PtCuPSe2 (Cmc21)

This crystal was modelled from PtCuPS2 (Cmc21; itself a constructed crystal) by replacing S by Se.

Our DFT code relaxed the cell in r2SCAN, with our DFT code's soft PAW datasets, plane waves to 500 eV, Gaussian smearing of 0.1 eV. A copy was also relaxed with PBEsol (our DFT code), the machine-learned potential PET-OMAD-S and the hybrid HSE06 (our DFT code).

Computing times, on virtual CPUs of a shared AMD EPYC server
Method | k-points | One run
r2SCAN (our DFT code) | 8×5×8 | 3.3 min on 1 CPU
r2SCAN (VASP) | 8×5×8 | not given
PBEsol (our DFT code) | 8×5×8 | 2.5 min on 1 CPU
HLE17 (VASP) | 8×5×8 | not given
HSE06 (our DFT code) | 8×5×8 | 2 min on 12 CPUs
PET-OMAD-S | n/a | under 1 s on 1 CPU
One run is the wall time to compute the 10-atom cell from scratch, at fixed geometry with those k-points, plus any analysis of its bands, orbitals and charges, which differs between methods.

The formation energy's elemental references include orthorhombic P. The density of states is a broadened average over interpolated bands, and can be 20% or more from the value at the Fermi level itself.

data_PtCuPSe2
_symmetry_space_group_name_H-M 'Cmc21'
_symmetry_Int_Tables_number 36
_cell_length_a 3.805
_cell_length_b 16.404
_cell_length_c 5.935
_cell_angle_alpha 90
_cell_angle_beta 90
_cell_angle_gamma 90
loop_
_atom_site_label
_atom_site_fract_x
_atom_site_fract_y
_atom_site_fract_z
P1 0 0.7344 0.0954
Se1 0 0.0871 0.3742
Se2 0 0.3789 0.3648
Cu1 0 0.0491 0.9938
Pt1 0 0.6864 0.4789

At 0 K, PET-OMAD-S finds almost no stiffness against one strain.

Method | Formation energy (eV/atom) | Volume per atom (Å³) | Density of states at E_F (states/eV per atom)
r2SCAN | −0.438 | 18.52 | 0.11
PBEsol | −0.396 | 18.15 | 0.13
PET-OMAD-S | −0.396 | 18.19 | n/a
HSE06 | −0.481 | 18.43 | n/a

It has no band gap in r2SCAN, and the states at the Fermi level are mainly Se p and Pt d.